Relaxed structures from a DFT study of these cases:
- an O vacancy with added H near the interface of amorphous Al2O3 on amorphous In3GaZn2O8
- an O vacancy near the interface of amorphous Al2O3 on amorphous In3GaZn2O8

They can include metastable forms and reference structures, such as a clean host or a free molecule. Learned potentials proposed many of the starting structures, and made any amorphous part.

A periodic cell (Al52Ga10HIn30O157Zn20, charge +3), relaxed in r2SCAN:
270
Lattice="11 0 0 0 11 0 0 0 26.1985" pbc="T T T"
In 8.328 3.563 0.154
O 0.327 7.642 0.151
H 0.64 8.571 0.204
O 0.104 10.296 0.485
In 2.586 3.706 0.647
O 5.782 6.938 0.59
Zn 3.64 0.325 0.762
O 9.212 5.24 0.912
Ga 5.771 5.05 1.071
In 3.768 7.399 1.088
O 5.947 3.073 1.159
In 9.507 9.164 1.271
Zn 7.59 0.907 1.436
O 3.89 5.168 1.432
In 0.08 5.911 1.489
O 9.023 2.308 1.681
Zn 10.961 2.31 1.669
O 3.203 9.597 1.697
O 3.249 2.015 1.919
Zn 1.361 10.138 1.964
O 0.971 3.958 2.171
O 5.993 0.151 2.352
O 9.456 7.455 2.422
Zn 8.403 5.732 2.645
O 8.775 10.634 2.562
O 0.814 0.873 2.752
In 5.256 2.063 2.849
O 6.503 5.536 2.796
O 3.978 7.274 3.122
Zn 4.214 5.187 3.445
O 0.696 6.564 3.447
Ga 2.354 1.595 3.538
O 0.2 9.44 3.543
Zn 8.828 2.849 3.574
In 4.262 9.462 3.56
Ga 10.181 0.018 3.807
O 7.155 1.999 3.928
O 9.495 4.607 3.947
Ga 10.237 7.685 4.113
O 3.684 0.45 4.214
O 4.714 3.515 4.218
O 6.145 8.922 4.162
In 7.196 10.718 4.22
In 0.702 4.439 4.288
Zn 2.39 7.124 4.329
O 10.01 1.648 4.596
In 6.476 6.904 4.61
O 2.688 5.293 4.786
O 1.802 2.638 4.923
O 8.576 7.201 5.027
O 2.958 8.769 5.167
Zn 1.183 9.496 5.34
O 9.026 10.277 5.387
In 6.32 2.936 5.634
O 6.906 5.046 5.681
O 10.914 8.072 5.838
O 6.404 0.516 6.014
Zn 4.347 0.544 6.069
In 9.011 5.006 6.077
O 0.159 4.924 6.226
O 5.091 6.896 6.197
In 3.154 3.964 6.261
In 9.191 1.144 6.501
Zn 1.209 1.635 6.579
O 4.533 2.409 6.615
O 8.126 3.009 6.75
O 1.123 10.694 6.803
In 8.977 8.427 6.866
Zn 0.443 6.587 7.112
In 3.925 8.281 7.117
Zn 5.883 5.523 7.322
O 10.629 2.172 7.468
O 4.324 10.314 7.573
O 9.435 6.428 7.654
O 2.153 2.867 7.766
O 1.838 7.803 7.824
O 7.197 8.744 7.877
In 6.466 10.777 8.031
O 4.195 4.751 8.068
Ga 0.976 9.514 8.198
O 8.416 0.55 8.364
In 4.022 2.558 8.723
O 10.219 9.129 8.709
O 5.981 1.733 8.916
In 7.784 2.821 8.868
O 6.851 4.878 8.901
In 0.394 3.047 9.157
O 4.425 8.039 9.197
Zn 8.682 5.616 9.267
O 9.447 3.866 9.721
Zn 2.299 7.542 9.804
In 6.599 8.146 9.842
O 1.856 9.656 9.812
In 4.005 10.1 9.887
O 3.319 1.056 9.981
In 4.825 5.24 10.062
O 6.14 10.184 10.141
In 9.268 0.117 10.215
O 10.916 1.304 10.302
Ga 10.181 8.077 10.306
O 1.879 3.79 10.384
O 8.524 7.234 10.377
O 0.544 6.915 10.553
Zn 1.562 0.449 10.66
O 4.644 3.278 10.72
Zn 5.959 1.67 10.935
O 7.961 1.699 10.866
O 3.221 6.365 11.046
O 6.03 6.535 11.138
O 9.887 9.532 11.487
Ga 3.014 2.822 11.597
In 1.438 5.367 11.831
In 9.188 2.998 11.893
O 3.744 9.556 12.011
Zn 7.87 6.441 12.137
O 2.115 1.353 12.302
In 4.507 7.502 12.316
O 10.854 4.022 12.366
O 7.912 4.573 12.569
O 5.319 1.247 12.685
O 6.254 8.589 12.699
O 2.917 4.164 12.85
Zn 5.527 10.364 12.83
O 10.007 1.406 13.262
Ga 9.932 8.993 13.285
O 8.717 7.597 13.48
Ga 0.825 1.472 13.566
O 0.636 8.433 13.746
In 2.476 9.5 13.668
O 0.886 5.721 13.972
O 3.409 7.557 14.025
Al 10.941 4.276 14.088
Ga 5.888 2.087 14.196
O 5.673 3.931 14.255
Al 7.522 4.26 14.267
O 7.704 2.448 14.43
Zn 3.849 4.552 14.378
O 1.36 0.024 14.582
In 7.142 8.516 14.592
O 0.907 2.934 14.69
O 6.351 10.465 14.681
O 9.41 9.951 14.809
O 9.427 4.55 14.944
Al 0.753 7.121 14.947
In 9.12 1.094 15.191
O 7.274 5.744 15.35
O 3.04 9.405 15.762
O 5.235 1.589 15.911
O 4.045 5.79 15.942
Al 8.98 5.976 15.931
O 10.205 7.277 15.859
Al 3.631 7.655 15.871
O 5.604 7.71 15.968
O 1.91 6.881 16.235
Al 6.13 0.079 16.289
O 2.986 3.545 16.281
Al 9.76 8.986 16.299
Al 1.804 10.575 16.283
Al 1.19 2.675 16.42
Al 5.772 5.881 16.397
O 8.073 8.505 16.63
O 10.362 2.096 16.668
Al 2.394 5.21 16.74
O 7.812 0.419 16.797
O 1.971 1.197 16.948
Al 4.531 2.889 16.929
O 0.27 9.763 16.945
O 0.647 4.283 17.133
O 5.731 4.196 17.222
O 5.482 9.878 17.421
Al 9.762 3.562 17.471
O 8.886 5.146 17.502
Al 6.532 8.307 17.493
O 8.028 2.882 17.887
O 3.849 7.763 17.933
O 6.634 6.426 17.971
Al 7.265 4.471 18.092
O 2.579 10.302 18.251
Al 7.917 1.216 18.362
O 4.191 2.034 18.422
Al 4.069 9.431 18.364
O 2.539 5.32 18.512
Al 2.518 1.181 18.737
Al 0.817 9.65 18.672
O 1.441 2.612 19.033
Al 2.685 6.985 19
Al 1.067 4.397 19.09
O 6.473 0.594 19.211
O 1.303 8.025 19.15
O 10.148 3.499 19.289
O 6.815 8.569 19.259
O 10.135 9.1 19.286
O 9.315 0.892 19.419
O 10.963 5.76 19.438
O 0.77 0.223 19.616
Al 10.87 1.87 19.628
Al 7.188 6.843 19.691
Al 5.058 1.544 19.901
O 7.482 4.769 19.865
Al 10.658 7.452 19.896
Al 9.388 5.077 20.028
O 8.891 6.849 20.131
O 4.53 9.388 20.188
Al 6.387 10.01 20.3
Al 9.483 10.352 20.296
O 3.38 0.922 20.418
O 3.275 6.866 20.687
O 5.83 6.383 20.814
O 5.875 2.842 20.876
O 1.677 4.472 21.054
O 7.972 10.206 21.112
Al 6.061 4.629 21.187
Al 4.796 7.795 21.304
O 0.366 1.891 21.397
Al 0.946 0.182 21.481
O 5.576 0.371 21.457
Al 3.827 10.554 21.512
O 0.327 7.321 21.569
O 2.131 9.861 21.565
O 9.711 4.752 21.802
Al 2.899 5.537 21.779
O 10.453 10.32 21.757
O 6.174 8.717 21.992
Al 1.362 3.089 22.122
Al 6.4 1.768 22.227
O 4.271 4.492 22.18
Al 1.788 8.208 22.316
Al 0.126 5.743 22.525
Al 7.606 9.42 22.63
O 7.087 4.577 22.686
O 3.653 8.233 22.684
O 8.115 2.033 22.772
Al 8.681 3.771 22.859
O 2.703 2.31 23.041
O 1.925 6.328 23.12
O 0.662 4.082 23.355
O 9.082 8.806 23.39
O 3.961 10.822 23.378
O 0.98 0.298 23.518
Al 4.078 3.325 23.515
Al 10.592 9.883 23.453
O 5.558 2.354 23.669
O 7.037 10.749 23.759
O 0.87 8.647 23.857
Al 2.612 0.761 23.978
O 4.955 6.203 24.048
Al 6.466 5.453 24.081
Al 8.272 0.966 24.249
O 10.479 6.387 24.151
Al 4.17 7.689 24.251
O 7.525 6.786 24.422
Al 5.373 10.587 24.444
O 9.317 3.788 24.507
Al 9.133 7.466 24.529
O 9.789 0.167 24.582
Al 1.183 6.993 24.792
Al 0.04 3.958 24.954
O 5.408 8.868 24.965
O 3.956 3.319 25.298
Al 0.4 0.622 25.416
O 2.863 7.504 25.441
O 6.53 4.402 25.508
Al 5.651 2.466 25.591
O 2.216 0.654 25.668
O 7.495 1.704 25.659
Al 6.72 7.835 25.652
O 5.092 0.711 25.761
O 0.27 2.409 25.866
O 1.101 5.129 25.866
O 8.366 8.434 25.956

A periodic cell (Al52Ga10HIn30O157Zn20, charge +3), relaxed in r2SCAN:
270
Lattice="11 0 0 0 11 0 0 0 26.1985" pbc="T T T"
In 8.294 3.506 0.19
O 0.019 10.446 0.471
In 2.531 3.725 0.67
O 5.741 6.971 0.713
Zn 3.619 0.345 0.778
O 9.082 5.151 1.022
Ga 5.74 5.084 1.119
In 3.716 7.414 1.118
In 9.54 9.103 1.113
O 5.938 3.122 1.182
Zn 7.59 0.785 1.432
O 3.845 5.178 1.45
In 10.917 5.982 1.405
O 9.008 2.211 1.678
Zn 10.942 2.3 1.663
O 3.166 9.607 1.685
O 3.236 2.033 1.927
Zn 1.309 10.13 1.862
O 0.903 3.983 2.123
O 5.953 0.15 2.363
O 9.39 7.457 2.373
O 8.765 10.532 2.538
O 0.808 0.862 2.736
Zn 8.337 5.715 2.745
In 5.249 2.074 2.853
O 6.429 5.533 2.87
O 3.932 7.295 3.144
O 0.654 6.582 3.357
Ga 2.333 1.584 3.533
Zn 4.197 5.204 3.464
O 0.199 9.421 3.51
Zn 8.822 2.809 3.554
In 4.226 9.473 3.559
Ga 10.166 10.991 3.734
O 7.136 1.995 3.928
O 9.466 4.567 3.965
Ga 10.205 7.713 4.057
O 3.66 0.452 4.222
O 4.682 3.517 4.236
In 0.679 4.464 4.234
O 6.087 8.936 4.227
In 7.188 10.696 4.211
Zn 2.329 7.14 4.309
O 9.987 1.593 4.575
In 6.439 6.919 4.64
O 2.648 5.309 4.774
O 1.769 2.65 4.897
O 8.558 7.189 4.979
O 2.921 8.773 5.171
Zn 1.147 9.508 5.319
O 9.004 10.236 5.389
In 6.31 2.936 5.633
O 6.9 5.046 5.702
O 10.901 8.052 5.794
O 6.405 0.514 6.012
Zn 4.347 0.537 6.063
In 9.007 4.976 6.079
In 3.134 3.948 6.225
O 0.156 4.917 6.196
O 5.048 6.868 6.209
In 9.176 1.11 6.481
Zn 1.177 1.639 6.545
O 4.521 2.402 6.611
O 8.118 2.988 6.741
In 8.968 8.417 6.828
O 1.09 10.694 6.793
Zn 0.437 6.582 7.075
In 3.895 8.279 7.099
Zn 5.861 5.501 7.326
O 10.602 2.163 7.452
O 9.426 6.423 7.634
O 4.316 10.307 7.569
O 2.137 2.853 7.744
O 1.814 7.797 7.815
O 7.186 8.726 7.85
In 6.462 10.764 8.018
O 4.175 4.731 8.069
Ga 0.962 9.511 8.185
O 8.409 0.538 8.359
In 4.012 2.553 8.706
O 10.206 9.125 8.703
O 5.973 1.719 8.911
In 7.783 2.803 8.854
O 6.843 4.861 8.903
In 0.391 3.038 9.13
Zn 8.673 5.608 9.246
O 4.405 8.03 9.185
O 9.445 3.86 9.708
Zn 2.295 7.535 9.789
In 6.59 8.122 9.803
O 1.851 9.655 9.797
In 4.001 10.097 9.87
O 3.314 1.056 9.975
In 4.817 5.229 10.054
O 6.137 10.158 10.132
In 9.268 0.103 10.203
O 10.906 1.308 10.3
Ga 10.176 8.066 10.29
O 1.87 3.776 10.375
O 8.519 7.223 10.366
Zn 1.554 0.445 10.637
O 0.543 6.912 10.554
O 4.642 3.269 10.715
Zn 5.957 1.67 10.922
O 7.961 1.69 10.861
O 3.218 6.36 11.042
O 6.027 6.53 11.125
O 9.892 9.519 11.481
Ga 3.01 2.808 11.578
In 1.439 5.358 11.816
In 9.198 2.997 11.864
O 3.758 9.554 12.002
Zn 7.869 6.44 12.126
O 2.12 1.334 12.289
In 4.51 7.502 12.3
O 10.851 4.029 12.364
O 7.938 4.574 12.584
O 5.34 1.232 12.679
O 6.264 8.568 12.713
O 2.921 4.152 12.837
Zn 5.556 10.35 12.809
O 10.012 1.396 13.246
Ga 9.95 8.975 13.273
Ga 0.827 1.458 13.545
O 8.737 7.58 13.481
In 2.495 9.508 13.661
O 0.657 8.433 13.75
O 0.902 5.713 13.975
O 3.429 7.566 14.023
Al 10.951 4.272 14.083
Ga 5.91 2.074 14.184
O 5.694 3.919 14.258
Al 7.54 4.251 14.273
Zn 3.877 4.549 14.347
O 7.721 2.441 14.441
O 1.377 0.029 14.584
In 7.169 8.512 14.591
O 0.927 2.926 14.66
O 6.385 10.465 14.676
O 9.431 9.934 14.803
Al 0.781 7.117 14.944
O 9.455 4.528 14.986
In 9.131 1.07 15.171
O 7.3 5.736 15.361
O 3.064 9.412 15.763
O 5.261 1.584 15.906
O 4.079 5.792 15.924
Al 9.004 5.974 15.944
O 10.235 7.268 15.867
Al 3.659 7.664 15.862
O 5.634 7.718 15.976
O 1.943 6.878 16.23
Al 6.155 0.075 16.283
O 3.017 3.537 16.253
Al 9.789 8.979 16.295
Al 1.823 10.577 16.278
Al 1.216 2.66 16.377
Al 5.799 5.892 16.401
O 10.385 2.073 16.637
O 8.105 8.497 16.637
Al 2.442 5.207 16.711
O 7.835 0.404 16.802
Al 4.564 2.893 16.91
O 0.295 9.763 16.947
O 1.992 1.199 16.955
O 0.681 4.258 17.107
O 5.752 4.207 17.225
Al 9.765 3.537 17.422
O 5.513 9.889 17.436
O 8.908 5.137 17.52
Al 6.563 8.32 17.501
O 8.04 2.87 17.87
O 3.888 7.768 17.933
O 6.662 6.437 17.984
Al 7.282 4.463 18.098
O 2.61 10.308 18.265
Al 7.948 1.205 18.361
O 4.229 2.048 18.411
Al 4.101 9.434 18.379
O 2.565 5.302 18.49
Al 2.564 1.187 18.73
Al 0.846 9.639 18.671
Al 1.072 4.375 19.003
Al 2.724 6.968 18.983
O 1.487 2.605 19.075
O 1.337 8.005 19.114
O 6.51 0.614 19.243
O 10.181 3.467 19.23
O 6.865 8.593 19.274
O 10.166 9.079 19.29
O 9.333 0.871 19.432
O 10.994 5.731 19.402
O 0.774 0.195 19.633
Al 10.897 1.849 19.627
Al 7.235 6.864 19.687
Al 5.087 1.57 19.898
O 7.508 4.747 19.871
Al 10.701 7.425 19.867
Al 9.416 5.043 19.978
O 8.936 6.822 20.121
O 4.58 9.398 20.211
Al 6.431 10.031 20.335
Al 9.515 10.326 20.311
O 3.425 0.926 20.402
O 3.35 6.85 20.653
O 5.895 6.414 20.829
O 5.836 2.905 20.907
O 1.685 4.514 21.12
Al 6.134 4.681 21.223
O 8.016 10.184 21.166
Al 4.841 7.812 21.315
O 0.383 1.861 21.397
Al 0.946 0.146 21.501
O 5.613 0.396 21.481
O 0.413 7.262 21.508
Al 3.849 10.575 21.512
O 2.163 9.852 21.558
O 9.783 4.649 21.721
Al 2.959 5.567 21.791
O 10.471 10.249 21.787
Al 1.408 3.044 22.106
O 6.209 8.721 22.052
Al 6.377 1.821 22.233
O 4.355 4.636 22.34
Al 1.796 8.188 22.293
Al 0.272 5.608 22.373
O 8.092 2.064 22.75
O 7.177 4.689 22.717
O 3.66 8.193 22.674
Al 7.651 9.405 22.693
Al 8.732 3.781 22.84
O 2.772 2.297 22.994
O 1.996 6.311 23.12
O 0.713 3.989 23.359
O 3.964 10.838 23.365
O 0.999 0.289 23.51
Al 4.085 3.351 23.545
Al 10.611 9.885 23.505
O 9.086 8.79 23.588
O 5.561 2.384 23.686
O 0.863 8.601 23.817
O 7.058 10.72 23.843
O 10.555 6.189 23.931
Al 2.622 0.778 23.979
Al 8.262 1.029 24.234
Al 6.673 5.533 24.18
O 5.357 6.628 24.275
Al 4.081 7.79 24.299
O 9.783 0.238 24.538
O 9.288 3.789 24.515
Al 5.344 10.659 24.483
Al 9.427 7.333 24.585
O 7.786 6.774 24.81
Al 1.108 6.965 24.76
Al 0.013 4.043 24.92
O 5.198 8.999 25.07
O 3.923 3.394 25.307
Al 0.387 0.708 25.417
O 6.496 4.393 25.501
O 2.764 7.473 25.468
H 7.81 9.725 25.458
Al 5.63 2.537 25.615
Al 6.474 7.796 25.576
O 2.206 0.711 25.662
O 7.463 1.701 25.657
O 5.039 0.804 25.767
O 0.286 2.499 25.859
O 1.04 5.25 25.858
O 10.556 7.594 26.003
O 7.713 9.074 26.17

A periodic cell (Al52Ga10HIn30O157Zn20, charge +3), relaxed in r2SCAN:
270
Lattice="11 0 0 0 11 0 0 0 26.1985" pbc="T T T"
In 8.304 3.534 0.18
O 0.074 10.437 0.525
O 5.726 6.959 0.621
In 2.591 3.712 0.704
Zn 3.644 0.332 0.764
O 9.057 5.205 1
Ga 5.762 5.077 1.076
In 3.723 7.411 1.118
O 5.947 3.1 1.166
In 9.603 9.141 1.222
Zn 7.636 0.815 1.431
O 3.874 5.183 1.45
In 10.923 5.976 1.392
O 9.038 2.249 1.674
Zn 10.972 2.249 1.685
O 3.213 9.605 1.697
O 3.265 2.011 1.933
Zn 1.364 10.128 1.908
O 0.927 3.965 2.095
O 6.01 0.138 2.352
O 9.432 7.443 2.416
O 8.797 10.579 2.585
O 0.847 0.852 2.785
In 5.288 2.055 2.845
O 6.436 5.556 2.838
Zn 8.349 5.719 2.75
O 3.979 7.297 3.139
O 0.703 6.565 3.35
Zn 4.269 5.2 3.465
O 0.221 9.413 3.526
Ga 2.381 1.582 3.555
Zn 8.854 2.811 3.563
In 4.267 9.466 3.57
Ga 10.201 10.989 3.799
O 7.17 1.993 3.933
O 9.495 4.575 3.958
Ga 10.251 7.681 4.084
O 3.712 0.449 4.229
O 4.718 3.496 4.22
In 0.717 4.465 4.221
O 6.134 8.938 4.226
In 7.223 10.707 4.223
Zn 2.378 7.128 4.304
O 10.017 1.611 4.604
In 6.475 6.926 4.652
O 2.699 5.298 4.761
O 1.8 2.655 4.905
O 8.588 7.183 5.01
O 2.954 8.764 5.173
Zn 1.184 9.495 5.334
O 9.043 10.246 5.413
In 6.328 2.936 5.631
O 6.921 5.047 5.693
O 10.935 8.044 5.809
O 6.437 0.521 6.025
Zn 4.377 0.544 6.077
In 9.036 4.975 6.08
In 3.143 3.96 6.244
O 0.19 4.925 6.181
O 5.077 6.875 6.214
In 9.188 1.124 6.505
Zn 1.19 1.647 6.553
O 4.537 2.413 6.614
O 8.13 2.999 6.753
In 8.996 8.412 6.849
O 1.111 10.698 6.795
Zn 0.465 6.575 7.092
In 3.919 8.278 7.111
Zn 5.883 5.501 7.327
O 10.619 2.184 7.458
O 9.457 6.41 7.646
O 4.339 10.308 7.574
O 2.152 2.857 7.756
O 1.839 7.8 7.822
O 7.21 8.728 7.862
In 6.483 10.765 8.032
O 4.189 4.741 8.071
Ga 0.979 9.514 8.19
O 8.425 0.548 8.38
In 4.025 2.555 8.713
O 10.225 9.115 8.698
O 5.982 1.722 8.921
In 7.786 2.812 8.867
O 6.854 4.869 8.909
In 0.399 3.038 9.149
O 4.426 8.032 9.194
Zn 8.689 5.608 9.257
O 9.45 3.858 9.724
Zn 2.301 7.543 9.801
In 6.603 8.127 9.817
O 1.865 9.656 9.802
In 4.016 10.099 9.878
O 3.328 1.055 9.978
In 4.821 5.24 10.059
O 6.153 10.163 10.138
In 9.266 0.118 10.234
O 10.92 1.299 10.3
Ga 10.183 8.071 10.295
O 1.875 3.788 10.384
O 8.528 7.224 10.372
Zn 1.57 0.445 10.647
O 0.549 6.917 10.559
O 4.644 3.279 10.719
Zn 5.956 1.678 10.935
O 7.959 1.7 10.878
O 3.223 6.366 11.047
O 6.032 6.534 11.135
O 9.891 9.522 11.485
Ga 3.014 2.821 11.59
In 1.439 5.367 11.828
In 9.191 3.007 11.885
O 3.755 9.559 12.007
Zn 7.871 6.444 12.134
O 2.12 1.349 12.293
In 4.512 7.506 12.31
O 10.85 4.033 12.371
O 7.928 4.58 12.589
O 5.328 1.242 12.688
O 6.262 8.582 12.713
O 2.92 4.163 12.846
Zn 5.544 10.36 12.822
O 10.011 1.4 13.25
Ga 9.942 8.981 13.281
O 8.729 7.587 13.486
Ga 0.827 1.47 13.552
In 2.489 9.511 13.666
O 0.648 8.441 13.753
O 0.89 5.724 13.976
O 3.42 7.568 14.024
Al 10.944 4.282 14.092
Ga 5.898 2.078 14.198
O 5.683 3.923 14.26
Al 7.526 4.256 14.278
O 7.713 2.446 14.44
Zn 3.865 4.549 14.365
O 1.379 0.04 14.586
In 7.157 8.52 14.595
O 0.92 2.936 14.669
O 6.371 10.473 14.682
O 9.417 9.941 14.806
Al 0.767 7.126 14.949
O 9.444 4.538 14.988
In 9.124 1.078 15.177
O 7.285 5.741 15.361
O 3.057 9.416 15.762
O 5.246 1.587 15.918
O 4.061 5.796 15.931
Al 8.987 5.986 15.947
O 10.222 7.277 15.87
Al 3.646 7.667 15.866
O 5.618 7.718 15.972
O 1.929 6.887 16.232
Al 6.143 0.078 16.293
O 3.002 3.546 16.27
Al 9.775 8.988 16.302
Al 1.823 10.587 16.285
Al 1.204 2.674 16.39
Al 5.781 5.891 16.4
O 10.372 2.087 16.641
O 8.09 8.497 16.636
Al 2.425 5.218 16.725
O 7.827 0.409 16.802
Al 4.543 2.889 16.931
O 0.285 9.776 16.938
O 1.977 1.211 16.964
O 0.661 4.278 17.106
O 5.731 4.205 17.224
Al 9.743 3.549 17.422
O 5.497 9.882 17.43
O 8.887 5.147 17.52
Al 6.546 8.314 17.5
O 8.022 2.878 17.867
O 3.866 7.765 17.94
O 6.637 6.434 17.978
Al 7.259 4.469 18.096
O 2.601 10.311 18.253
Al 7.928 1.214 18.362
O 4.211 2.047 18.433
Al 4.086 9.433 18.377
O 2.538 5.319 18.505
Al 2.533 1.194 18.748
Al 0.833 9.658 18.663
Al 1.038 4.399 19.003
Al 2.697 6.984 18.999
O 1.472 2.638 19.075
O 1.308 8.021 19.107
O 6.49 0.604 19.225
O 10.16 3.489 19.231
O 6.832 8.581 19.269
O 10.145 9.109 19.271
O 9.323 0.893 19.426
O 10.961 5.755 19.406
O 0.791 0.235 19.602
Al 10.883 1.874 19.623
Al 7.193 6.852 19.695
Al 5.078 1.56 19.918
O 7.478 4.762 19.866
Al 10.664 7.452 19.856
Al 9.38 5.063 19.975
O 8.901 6.841 20.11
O 4.549 9.392 20.205
Al 6.402 10.018 20.32
Al 9.482 10.345 20.297
O 3.393 0.935 20.426
O 3.29 6.874 20.688
O 5.844 6.397 20.827
O 5.884 2.861 20.916
O 1.608 4.565 21.141
O 7.985 10.191 21.141
Al 6.081 4.652 21.224
Al 4.805 7.801 21.338
O 0.378 1.886 21.392
Al 0.96 0.175 21.473
O 5.588 0.385 21.461
O 0.374 7.306 21.5
O 2.146 9.853 21.545
Al 3.836 10.565 21.51
O 9.739 4.673 21.727
O 10.469 10.305 21.742
Al 2.918 5.579 21.82
O 6.178 8.72 22.031
Al 1.379 3.078 22.116
O 4.276 4.527 22.209
Al 6.398 1.771 22.262
Al 0.231 5.655 22.324
Al 1.78 8.204 22.299
O 7.127 4.656 22.719
O 3.63 8.209 22.707
Al 7.617 9.412 22.672
O 8.117 2.063 22.814
Al 8.693 3.787 22.846
O 2.726 2.324 23.031
O 1.891 6.327 23.142
O 0.651 4.037 23.359
Al 10.589 9.904 23.446
O 3.967 10.829 23.366
O 1.007 0.287 23.496
Al 4.08 3.356 23.537
O 9.082 8.854 23.49
O 5.553 2.385 23.688
O 0.827 8.619 23.812
O 7.012 10.771 23.755
O 10.288 6.364 23.866
Al 2.627 0.774 23.967
Al 6.545 5.54 24.145
O 5.023 6.284 24.072
H 9.818 5.57 24.215
Al 8.264 0.949 24.264
Al 4.107 7.696 24.301
O 9.814 0.216 24.549
O 9.342 3.957 24.521
Al 5.357 10.6 24.462
O 7.625 6.822 24.652
Al 1.069 7.048 24.811
Al 9.2 7.666 24.818
Al 0.097 3.881 24.963
O 5.317 8.898 25.01
O 3.926 3.352 25.315
Al 0.416 0.621 25.416
O 6.514 4.405 25.506
O 2.756 7.504 25.485
Al 5.644 2.499 25.601
O 2.234 0.667 25.652
O 7.5 1.709 25.659
Al 6.66 7.921 25.73
O 5.085 0.745 25.761
O 0.981 5.225 25.803
O 0.28 2.393 25.872
O 10.659 7.575 26.017
O 8.157 8.767 26.035
